Relaxed structures from a DFT study of the etch step (*O)3SiF + FNO(g) → (*O)2SiF2 + *ONO (FNO breaking the Si-O back bond) on α-cristobalite SiO2(101) with 4.9 single silanols per nm²

They can include metastable forms and reference structures, such as a clean host or a free molecule. Learned potentials proposed many of the starting structures, and made any amorphous part.

A slab (F2H15NO64Si32), relaxed in r2SCAN+rVV10 with the first 40 atoms held:
114
Lattice="12.8567 0 0 -2.0524 12.6918 0 0 0 25" pbc="T T F"
H 7.08 2.814 6
H 3.353 5.987 6
H -0.375 9.16 6
H 8.755 12.333 6
H 1.73 0.184 6.474
H 10.859 3.357 6.474
H 7.132 6.53 6.474
H 3.405 9.703 6.474
O 5.86 1.102 7.332
O 2.133 4.275 7.332
O 11.262 7.448 7.332
O 7.535 10.621 7.332
Si 6.589 2.542 7.355
Si 2.862 5.715 7.355
Si -0.866 8.888 7.355
Si 8.264 12.061 7.355
Si 2.254 0.295 7.843
O 9.267 0.518 7.774
Si 11.383 3.467 7.843
O 5.539 3.691 7.774
Si 7.656 6.64 7.843
O 1.812 6.864 7.774
Si 3.929 9.813 7.843
O 10.941 10.037 7.774
O 0 2.816 7.898
O 9.129 5.989 7.898
O 5.402 9.162 7.898
O 1.675 12.335 7.898
Si 5.232 0.017 8.345
O 2.383 1.84 8.29
Si 1.505 3.19 8.345
O 11.512 5.013 8.29
Si 10.634 6.363 8.345
O 7.785 8.186 8.29
Si 6.907 9.536 8.345
O 4.058 11.358 8.29
O 7.806 2.577 8.414
O 4.078 5.75 8.414
O 0.351 8.923 8.414
O 9.481 12.096 8.414
Si 9.108 1.722 8.847
O 10.408 2.678 8.863
Si 5.377 4.889 8.853
O 6.678 5.848 8.864
Si 1.651 8.067 8.859
O 2.954 9.021 8.863
Si 10.775 11.237 8.85
O -0.774 12.188 8.865
O 5.271 0.64 9.832
O 1.534 3.833 9.823
O 10.666 7.011 9.819
O 6.897 10.17 9.832
O 8.938 1.149 10.347
O 5.188 4.285 10.34
O 10.527 10.666 10.339
O 1.471 7.524 10.373
O 0.113 2.145 11.237
O 9.176 5.361 11.209
O 1.755 11.668 11.241
Si 4.591 0.39 11.269
Si 0.877 3.574 11.269
Si 9.984 6.763 11.254
O 5.473 8.526 11.306
Si 6.264 9.937 11.295
O 3.573 1.602 11.583
O -0.153 4.77 11.608
O 8.975 7.975 11.589
O 5.26 11.151 11.665
Si 9.435 1.394 11.869
Si 5.664 4.496 11.874
Si 1.923 7.714 11.921
Si 11.053 10.845 11.859
O -0.335 10.199 11.99
O 10.891 0.763 12.135
O 7.145 3.902 12.121
O 9.555 2.962 12.227
O 5.766 6.067 12.218
O 3.395 7.107 12.174
O -1.658 12.405 12.255
O 5.747 0.42 12.408
Si 12.447 1.107 12.376
O 2.04 3.597 12.393
Si 8.684 4.315 12.352
O 11.137 6.755 12.387
Si 4.952 7.446 12.406
O 2.016 9.268 12.361
O 7.448 9.969 12.392
Si 1.171 10.649 12.365
Si 3.35 2.712 12.744
Si -0.397 5.896 12.748
Si 8.752 9.084 12.75
Si 5.061 12.332 12.744
O 8.362 0.648 12.82
O 4.626 3.705 12.832
O 0.87 6.896 12.842
O 10.033 10.065 12.845
O -0.175 1.786 13.838
O 8.904 5.005 13.813
O 1.284 11.457 13.762
O 5.195 8.029 13.903
O 3.009 1.958 14.145
H 3.306 1.041 14.228
H 0.731 1.745 14.175
H 9.806 4.955 14.161
O -0.755 5.177 14.165
H 6.118 8.14 14.17
O 8.387 8.345 14.154
F 4.908 11.697 14.185
H -0.371 4.31 14.336
H 8.738 7.458 14.296
H 1.415 10.967 14.6
N 3.446 9.692 15.384
F 1.953 10.175 15.952
O 4.13 9.55 16.242

A slab (F2H15NO64Si32), relaxed in r2SCAN+rVV10 with the first 40 atoms held:
114
Lattice="12.8567 0 0 -2.0524 12.6918 0 0 0 25" pbc="T T F"
H 7.08 2.814 6
H 3.353 5.987 6
H -0.375 9.16 6
H 8.755 12.333 6
H 1.73 0.184 6.474
H 10.859 3.357 6.474
H 7.132 6.53 6.474
H 3.405 9.703 6.474
O 5.86 1.102 7.332
O 2.133 4.275 7.332
O 11.262 7.448 7.332
O 7.535 10.621 7.332
Si 6.589 2.542 7.355
Si 2.862 5.715 7.355
Si -0.866 8.888 7.355
Si 8.264 12.061 7.355
Si 2.254 0.295 7.843
O 9.267 0.518 7.774
Si 11.383 3.467 7.843
O 5.539 3.691 7.774
Si 7.656 6.64 7.843
O 1.812 6.864 7.774
Si 3.929 9.813 7.843
O 10.941 10.037 7.774
O 0 2.816 7.898
O 9.129 5.989 7.898
O 5.402 9.162 7.898
O 1.675 12.335 7.898
Si 5.232 0.017 8.345
O 2.383 1.84 8.29
Si 1.505 3.19 8.345
O 11.512 5.013 8.29
Si 10.634 6.363 8.345
O 7.785 8.186 8.29
Si 6.907 9.536 8.345
O 4.058 11.358 8.29
O 7.806 2.577 8.414
O 4.078 5.75 8.414
O 0.351 8.923 8.414
O 9.481 12.096 8.414
Si 9.11 1.722 8.847
Si 10.775 11.236 8.85
O 10.409 2.679 8.863
Si 5.378 4.892 8.852
O 6.679 5.849 8.862
Si 1.649 8.063 8.855
O 2.951 9.022 8.863
O -0.773 12.187 8.866
O 5.227 0.618 9.849
O 1.54 3.845 9.815
O 10.676 7.022 9.814
O 6.916 10.172 9.829
O 5.208 4.3 10.346
O 1.46 7.475 10.347
O 10.52 10.663 10.335
O 8.952 1.153 10.352
O 0.178 2.126 11.236
O 9.211 5.359 11.2
Si 4.611 0.418 11.327
Si 0.896 3.577 11.263
Si 10.006 6.769 11.252
O 5.468 8.551 11.3
Si 6.284 9.944 11.293
O 1.779 11.7 11.411
O -0.167 4.744 11.606
O 8.987 7.969 11.596
O 5.299 11.179 11.649
O 3.62 1.64 11.685
Si 11.075 10.822 11.847
Si 9.484 1.399 11.863
Si 5.709 4.539 11.87
Si 1.945 7.666 11.883
O -0.324 10.147 11.936
O 10.942 0.768 12.111
O 7.18 3.916 12.115
O 3.421 7.051 12.1
O 9.594 2.966 12.223
O 5.832 6.111 12.203
O -1.614 12.38 12.248
Si 8.721 4.319 12.346
O 2.049 9.225 12.279
O 5.814 0.457 12.419
Si 12.502 1.087 12.368
O 2.063 3.645 12.377
O 11.164 6.761 12.38
Si 4.954 7.455 12.388
O 7.463 9.96 12.397
Si 1.164 10.571 12.407
Si -0.382 5.884 12.74
Si 5.12 12.35 12.734
O 8.429 0.65 12.835
Si 3.382 2.807 12.791
O 4.669 3.783 12.85
O 0.903 6.859 12.826
Si 8.77 9.078 12.757
O 10.05 10.062 12.844
O -0.126 1.76 13.834
O 8.946 5.008 13.808
O 5.108 8.044 13.89
O 1.111 11.071 13.937
H 9.854 4.973 14.143
H 0.78 1.733 14.175
O 2.998 2.192 14.24
O -0.751 5.177 14.162
H 6.007 8.194 14.208
O 8.428 8.346 14.169
F 4.966 11.693 14.17
H -0.348 4.322 14.347
H 8.729 7.437 14.279
H 1.606 11.827 14.279
H 3.636 1.643 14.72
F 4.535 0.232 15.332
O 3.22 10.913 16.213
N 3.503 11.973 16.309

A slab (F2H15NO64Si32), relaxed in r2SCAN+rVV10 with the first 40 atoms held:
114
Lattice="12.8567 0 0 -2.0524 12.6918 0 0 0 25" pbc="T T F"
H 7.08 2.814 6
H 3.353 5.987 6
H -0.375 9.16 6
H 8.755 12.333 6
H 1.73 0.184 6.474
H 10.859 3.357 6.474
H 7.132 6.53 6.474
H 3.405 9.703 6.474
O 5.86 1.102 7.332
O 2.133 4.275 7.332
O 11.262 7.448 7.332
O 7.535 10.621 7.332
Si 6.589 2.542 7.355
Si 2.862 5.715 7.355
Si -0.866 8.888 7.355
Si 8.264 12.061 7.355
Si 2.254 0.295 7.843
O 9.267 0.518 7.774
Si 11.383 3.467 7.843
O 5.539 3.691 7.774
Si 7.656 6.64 7.843
O 1.812 6.864 7.774
Si 3.929 9.813 7.843
O 10.941 10.037 7.774
O 0 2.816 7.898
O 9.129 5.989 7.898
O 5.402 9.162 7.898
O 1.675 12.335 7.898
Si 5.232 0.017 8.345
O 2.383 1.84 8.29
Si 1.505 3.19 8.345
O 11.512 5.013 8.29
Si 10.634 6.363 8.345
O 7.785 8.186 8.29
Si 6.907 9.536 8.345
O 4.058 11.358 8.29
O 7.806 2.577 8.414
O 4.078 5.75 8.414
O 0.351 8.923 8.414
O 9.481 12.096 8.414
Si 9.109 1.722 8.846
O 10.407 2.679 8.864
Si 5.379 4.892 8.852
O 6.679 5.849 8.862
Si 1.649 8.063 8.853
O 2.952 9.02 8.863
Si 10.778 11.237 8.852
O -0.774 12.191 8.864
O 5.23 0.641 9.837
O 1.532 3.845 9.815
O 10.666 7.015 9.818
O 6.91 10.172 9.83
O 8.944 1.144 10.347
O 5.211 4.298 10.346
O 1.452 7.479 10.345
O 10.558 10.662 10.343
O 0.114 2.163 11.237
O 9.184 5.384 11.23
Si 4.579 0.424 11.298
Si 0.873 3.594 11.259
Si 9.994 6.788 11.259
O 5.467 8.548 11.304
Si 6.274 9.947 11.294
O 1.757 11.696 11.323
O 3.588 1.648 11.648
O -0.165 4.786 11.592
O 8.99 8.001 11.595
O 5.282 11.178 11.648
Si 9.454 1.398 11.862
Si 5.693 4.536 11.875
Si 1.943 7.678 11.877
Si 11.076 10.857 11.866
O -0.32 10.205 12.039
O 10.908 0.768 12.137
O 3.412 7.049 12.091
O 9.571 2.968 12.207
O 7.162 3.917 12.151
O 5.816 6.106 12.212
O -1.633 12.422 12.238
O 2.068 9.243 12.25
O 5.771 0.448 12.4
Si 12.467 1.116 12.375
O 2.037 3.638 12.376
Si 8.708 4.323 12.359
O 11.15 6.78 12.39
Si 4.943 7.457 12.391
O 7.449 9.976 12.4
Si 1.202 10.6 12.391
Si -0.386 5.911 12.74
Si 5.077 12.348 12.731
O 8.378 0.668 12.831
Si 3.356 2.793 12.781
O 4.651 3.768 12.846
O 0.891 6.895 12.83
Si 8.764 9.107 12.761
O 10.036 10.1 12.847
O -0.152 1.786 13.839
O 8.938 4.964 13.841
O 5.074 8.043 13.892
O 1.263 11.195 13.894
H 0.743 1.713 14.201
O 2.998 2.163 14.223
H 9.856 4.961 14.152
O -0.753 5.188 14.154
H 5.956 8.236 14.229
O 8.426 8.379 14.173
F 4.895 11.722 14.17
H -0.329 4.345 14.347
H 8.779 7.497 14.324
H 2.105 11.252 14.353
H 3.725 1.812 14.767
N 6.551 2.159 14.859
F 5.246 1.491 15.59
O 7.237 2.573 15.628

A slab (F2H15NO64Si32), relaxed in r2SCAN+rVV10 with the first 40 atoms held:
114
Lattice="12.8567 0 0 -2.0524 12.6918 0 0 0 25" pbc="T T F"
H 7.08 2.814 6
H 3.353 5.987 6
H -0.375 9.16 6
H 8.755 12.333 6
H 1.73 0.184 6.474
H 10.859 3.357 6.474
H 7.132 6.53 6.474
H 3.405 9.703 6.474
O 5.86 1.102 7.332
O 2.133 4.275 7.332
O 11.262 7.448 7.332
O 7.535 10.621 7.332
Si 6.589 2.542 7.355
Si 2.862 5.715 7.355
Si -0.866 8.888 7.355
Si 8.264 12.061 7.355
Si 2.254 0.295 7.843
O 9.267 0.518 7.774
Si 11.383 3.467 7.843
O 5.539 3.691 7.774
Si 7.656 6.64 7.843
O 1.812 6.864 7.774
Si 3.929 9.813 7.843
O 10.941 10.037 7.774
O 0 2.816 7.898
O 9.129 5.989 7.898
O 5.402 9.162 7.898
O 1.675 12.335 7.898
Si 5.232 0.017 8.345
O 2.383 1.84 8.29
Si 1.505 3.19 8.345
O 11.512 5.013 8.29
Si 10.634 6.363 8.345
O 7.785 8.186 8.29
Si 6.907 9.536 8.345
O 4.058 11.358 8.29
O 7.806 2.577 8.414
O 4.078 5.75 8.414
O 0.351 8.923 8.414
O 9.481 12.096 8.414
Si 9.109 1.721 8.845
O 10.406 2.679 8.864
Si 5.379 4.892 8.851
O 6.679 5.849 8.862
Si 1.649 8.064 8.853
O 2.952 9.02 8.864
Si 10.778 11.237 8.85
O -0.774 12.191 8.864
O 5.232 0.644 9.835
O 1.531 3.844 9.816
O 10.662 7.014 9.82
O 6.911 10.174 9.829
O 8.945 1.133 10.342
O 5.213 4.296 10.345
O 1.454 7.481 10.346
O 10.559 10.659 10.34
O 0.112 2.169 11.242
O 9.189 5.391 11.25
Si 4.585 0.427 11.298
Si 0.876 3.597 11.263
Si 9.999 6.793 11.267
O 5.48 8.549 11.309
Si 6.28 9.951 11.295
O 1.768 11.696 11.323
O -0.157 4.792 11.6
O 8.998 8.008 11.609
O 5.284 11.178 11.649
O 3.589 1.646 11.651
Si 9.462 1.389 11.854
Si 5.701 4.532 11.872
Si 1.955 7.68 11.876
Si 11.089 10.859 11.858
O -0.309 10.202 12.024
O 10.914 0.755 12.127
O 7.17 3.908 12.142
O 3.423 7.048 12.083
O 9.584 2.961 12.185
O 5.827 6.102 12.206
O -1.616 12.424 12.222
O 2.082 9.245 12.251
O 5.778 0.455 12.399
Si 12.471 1.11 12.371
O 2.042 3.636 12.378
Si 8.715 4.311 12.361
O 11.161 6.789 12.392
Si 4.954 7.452 12.39
O 7.458 9.989 12.397
Si 1.211 10.599 12.387
Si -0.377 5.92 12.743
Si 5.082 12.35 12.73
O 8.386 0.668 12.831
Si 3.363 2.793 12.783
O 4.658 3.768 12.844
O 0.905 6.9 12.832
Si 8.773 9.125 12.764
O 10.051 10.111 12.847
O -0.154 1.764 13.842
O 8.941 4.914 13.858
O 5.081 8.031 13.894
O 1.261 11.196 13.89
H 0.738 1.687 14.209
O 3.015 2.167 14.229
H 9.859 4.926 14.163
O -0.746 5.209 14.163
H 5.961 8.219 14.237
O 8.426 8.422 14.186
F 4.896 11.726 14.17
H -0.292 4.389 14.383
H 8.88 7.608 14.418
H 2.097 11.245 14.358
H 3.755 1.847 14.774
N 6.606 2.21 14.822
F 5.295 1.575 15.578
O 7.32 2.596 15.58

A slab (F2H15NO64Si32), relaxed in r2SCAN+rVV10 with the first 40 atoms held:
114
Lattice="12.8567 0 0 -2.0524 12.6918 0 0 0 25" pbc="T T F"
H 7.08 2.814 6
H 3.353 5.987 6
H -0.375 9.16 6
H 8.755 12.333 6
H 1.73 0.184 6.474
H 10.859 3.357 6.474
H 7.132 6.53 6.474
H 3.405 9.703 6.474
O 5.86 1.102 7.332
O 2.133 4.275 7.332
O 11.262 7.448 7.332
O 7.535 10.621 7.332
Si 6.589 2.542 7.355
Si 2.862 5.715 7.355
Si -0.866 8.888 7.355
Si 8.264 12.061 7.355
Si 2.254 0.295 7.843
O 9.267 0.518 7.774
Si 11.383 3.467 7.843
O 5.539 3.691 7.774
Si 7.656 6.64 7.843
O 1.812 6.864 7.774
Si 3.929 9.813 7.843
O 10.941 10.037 7.774
O 0 2.816 7.898
O 9.129 5.989 7.898
O 5.402 9.162 7.898
O 1.675 12.335 7.898
Si 5.232 0.017 8.345
O 2.383 1.84 8.29
Si 1.505 3.19 8.345
O 11.512 5.013 8.29
Si 10.634 6.363 8.345
O 7.785 8.186 8.29
Si 6.907 9.536 8.345
O 4.058 11.358 8.29
O 7.806 2.577 8.414
O 4.078 5.75 8.414
O 0.351 8.923 8.414
O 9.481 12.096 8.414
Si 5.374 4.891 8.845
Si 10.774 11.238 8.847
Si 9.107 1.719 8.852
O 10.407 2.676 8.861
O 6.679 5.842 8.864
Si 1.65 8.066 8.856
O 2.954 9.02 8.865
O -0.77 12.183 8.867
O 1.541 3.832 9.82
O 10.712 7.027 9.81
O 6.863 10.176 9.83
O 5.305 0.603 9.858
O 5.143 4.273 10.316
O 10.511 10.676 10.337
O 8.947 1.152 10.358
O 1.458 7.513 10.364
O 0.135 2.099 11.206
O 9.185 5.403 11.151
Si 10.04 6.773 11.246
Si 4.678 0.407 11.327
Si 0.881 3.535 11.254
O 5.771 8.281 11.305
Si 6.328 9.812 11.308
O 1.979 11.626 11.439
O 3.508 1.511 11.541
O -0.173 4.701 11.603
O 9.054 7.99 11.597
Si 5.686 4.378 11.834
O 5.101 10.777 11.804
Si 11.096 10.844 11.834
Si 9.475 1.447 11.858
O 7.198 3.801 11.91
Si 1.966 7.639 11.897
O -0.272 10.226 11.862
O 3.475 7.085 12.029
O 10.9 0.756 12.144
O 9.666 3.029 12.134
Si 8.696 4.317 12.246
O 5.792 5.899 12.324
O 7.555 9.993 12.348
O -1.635 12.393 12.269
Si 12.461 1.091 12.367
O 2.05 3.562 12.375
O 11.195 6.724 12.38
Si 5.034 7.315 12.381
O 1.987 9.169 12.423
Si 1.209 10.582 12.396
O 5.765 0.693 12.501
Si 3.333 2.633 12.701
Si -0.361 5.832 12.747
O 4.663 3.548 12.771
O 0.955 6.77 12.82
Si 8.827 9.095 12.756
O 8.392 0.847 12.894
O 10.138 10.043 12.865
N 4.946 10.478 13.395
Si 6.942 1.014 13.539
O 8.805 4.993 13.727
O 3.871 10.626 13.714
O -0.152 1.796 13.818
O 5.137 7.918 13.883
O 1.142 11.325 13.851
H 0.762 1.772 14.137
O 2.974 1.902 14.115
H 3.269 0.99 14.23
F 6.778 2.433 14.193
H 9.65 4.862 14.175
O -0.711 5.132 14.173
H 6.023 8.066 14.237
O 8.46 8.362 14.162
H -0.375 4.241 14.319
H 8.752 7.451 14.271
H 0.837 10.816 14.606
F 6.839 0.053 14.78

A slab (F2H15NO64Si32), relaxed in r2SCAN+rVV10 with the first 40 atoms held:
114
Lattice="12.8567 0 0 -2.0524 12.6918 0 0 0 25" pbc="T T F"
H 7.08 2.814 6
H 3.353 5.987 6
H -0.375 9.16 6
H 8.755 12.333 6
H 1.73 0.184 6.474
H 10.859 3.357 6.474
H 7.132 6.53 6.474
H 3.405 9.703 6.474
O 5.86 1.102 7.332
O 2.133 4.275 7.332
O 11.262 7.448 7.332
O 7.535 10.621 7.332
Si 6.589 2.542 7.355
Si 2.862 5.715 7.355
Si -0.866 8.888 7.355
Si 8.264 12.061 7.355
Si 2.254 0.295 7.843
O 9.267 0.518 7.774
Si 11.383 3.467 7.843
O 5.539 3.691 7.774
Si 7.656 6.64 7.843
O 1.812 6.864 7.774
Si 3.929 9.813 7.843
O 10.941 10.037 7.774
O 0 2.816 7.898
O 9.129 5.989 7.898
O 5.402 9.162 7.898
O 1.675 12.335 7.898
Si 5.232 0.017 8.345
O 2.383 1.84 8.29
Si 1.505 3.19 8.345
O 11.512 5.013 8.29
Si 10.634 6.363 8.345
O 7.785 8.186 8.29
Si 6.907 9.536 8.345
O 4.058 11.358 8.29
O 7.806 2.577 8.414
O 4.078 5.75 8.414
O 0.351 8.923 8.414
O 9.481 12.096 8.414
Si 5.374 4.888 8.843
Si 9.105 1.719 8.854
O 10.406 2.676 8.86
O 6.675 5.847 8.864
Si 1.649 8.066 8.854
O 2.956 9.018 8.865
Si 10.78 11.239 8.851
O -0.771 12.19 8.864
O 5.293 0.658 9.832
O 1.526 3.841 9.817
O 10.677 7.031 9.812
O 6.881 10.126 9.849
O 5.152 4.25 10.306
O 8.94 1.147 10.36
O 1.449 7.513 10.357
O 10.577 10.681 10.353
O 0.042 2.199 11.231
O 9.109 5.479 11.197
Si 4.633 0.501 11.288
Si 0.839 3.608 11.251
Si 9.989 6.836 11.252
Si 6.341 9.863 11.34
O 1.947 11.713 11.386
O 3.461 1.605 11.494
O 5.663 8.412 11.515
O -0.172 4.822 11.57
O 9.034 8.088 11.586
O 5.123 10.972 11.601
Si 5.671 4.404 11.827
Si 9.439 1.48 11.864
Si 1.958 7.676 11.887
Si -1.727 10.915 11.859
O 7.173 3.812 11.962
O 3.432 7.041 12.042
O -0.231 10.333 11.988
O 9.645 3.069 12.084
O 10.858 0.789 12.186
O 5.806 5.947 12.23
O -1.646 12.482 12.233
Si 8.671 4.348 12.27
O 2.08 9.231 12.326
O 5.715 0.843 12.449
Si 12.417 1.156 12.383
O 1.998 3.624 12.384
O 11.141 6.79 12.389
O 7.556 10.103 12.369
Si 1.294 10.641 12.408
Si 4.968 7.297 12.472
Si 3.292 2.701 12.684
Si -0.393 5.923 12.738
O 4.615 3.628 12.773
O 0.897 6.898 12.832
Si 8.833 9.187 12.763
O 8.336 0.912 12.903
O 10.145 10.127 12.871
N 4.386 10.846 12.857
Si 6.874 1.068 13.53
O 4.94 10.243 13.683
O -0.183 1.833 13.842
O 8.812 4.963 13.77
O 1.347 11.285 13.907
O 4.985 7.673 14.041
O 2.939 1.947 14.086
O -0.738 5.192 14.149
H 3.284 1.059 14.232
H 0.731 1.792 14.161
H 9.682 4.871 14.176
O 8.46 8.463 14.166
F 6.721 2.448 14.263
H -0.346 4.329 14.316
H 8.846 7.601 14.346
H 5.82 7.949 14.43
H 1.998 10.931 14.518
F 6.697 0.027 14.698

A slab (F2H15NO64Si32), relaxed in r2SCAN+rVV10 with the first 40 atoms held:
114
Lattice="12.8567 0 0 -2.0524 12.6918 0 0 0 25" pbc="T T F"
H 7.08 2.814 6
H 3.353 5.987 6
H -0.375 9.16 6
H 8.755 12.333 6
H 1.73 0.184 6.474
H 10.859 3.357 6.474
H 7.132 6.53 6.474
H 3.405 9.703 6.474
O 5.86 1.102 7.332
O 2.133 4.275 7.332
O 11.262 7.448 7.332
O 7.535 10.621 7.332
Si 6.589 2.542 7.355
Si 2.862 5.715 7.355
Si -0.866 8.888 7.355
Si 8.264 12.061 7.355
Si 2.254 0.294 7.843
O 9.266 0.518 7.774
Si 11.383 3.467 7.843
O 5.539 3.691 7.774
Si 7.656 6.64 7.843
O 1.812 6.864 7.774
Si 3.929 9.813 7.843
O 10.942 10.037 7.774
O 0 2.816 7.898
O 9.129 5.989 7.898
O 5.402 9.162 7.898
O 1.675 12.335 7.898
Si 5.232 0.017 8.345
O 2.383 1.84 8.29
Si 1.505 3.19 8.345
O 11.512 5.013 8.29
Si 10.634 6.363 8.345
O 7.785 8.186 8.29
Si 6.907 9.536 8.345
O 4.058 11.358 8.29
O 7.806 2.577 8.414
O 4.078 5.75 8.414
O 0.351 8.923 8.414
O 9.48 12.096 8.414
Si 9.11 1.721 8.845
O 10.408 2.679 8.858
Si 5.377 4.891 8.851
O 6.676 5.849 8.861
Si 1.647 8.059 8.857
O 2.95 9.019 8.866
Si 10.77 11.238 8.854
O -0.772 12.181 8.866
O 1.553 3.854 9.809
O 10.718 7.062 9.791
O 6.902 10.158 9.841
O 5.257 0.581 9.87
O 5.199 4.283 10.338
O 1.454 7.446 10.341
O 10.459 10.714 10.349
O 8.973 1.163 10.356
O 9.058 5.564 11.117
O 0.16 2.155 11.226
Si 9.997 6.876 11.209
Si 4.562 0.344 11.308
Si 0.901 3.593 11.252
O 5.441 8.548 11.324
Si 6.276 9.933 11.307
O 1.673 11.651 11.277
O 9.066 8.139 11.533
O 3.604 1.605 11.621
O -0.168 4.753 11.581
O 5.331 11.194 11.685
Si 9.49 1.608 11.821
Si 5.695 4.519 11.863
Si 1.89 7.649 11.89
O -0.436 10.193 11.943
Si 10.983 10.898 11.868
O 9.704 3.203 11.967
O 7.193 3.951 12.099
O 3.378 7.091 12.148
O 10.886 0.9 12.199
Si 8.719 4.457 12.243
O 5.769 6.088 12.201
O 1.895 9.208 12.266
Si 1.068 10.582 12.346
O -1.682 12.45 12.27
Si 12.464 1.171 12.395
O 2.082 3.645 12.359
O 11.126 6.751 12.359
Si 4.926 7.452 12.415
O 7.419 9.945 12.441
O 5.649 0.259 12.53
Si 3.377 2.753 12.741
Si -0.428 5.867 12.727
O 8.288 1.158 12.846
O 4.682 3.705 12.835
O 0.86 6.832 12.836
Si 8.762 9.124 12.779
O 9.975 10.183 12.908
Si 4.577 11.751 12.982
F 3.647 10.59 13.542
O 8.972 5.095 13.723
O -0.119 1.878 13.839
O 1.054 11.252 13.834
O 5.126 8 13.921
N 8.202 2.057 14.126
H 9.879 5.022 14.059
O -0.828 5.132 14.126
O 8.467 8.287 14.136
H 0.797 1.848 14.155
O 2.981 2.06 14.164
H 8.771 7.373 14.191
H 6.028 8.119 14.241
H 3.344 1.188 14.346
H -0.471 4.25 14.283
F 5.453 11.971 14.267
H 1.763 10.95 14.407
O 7.241 1.854 14.698
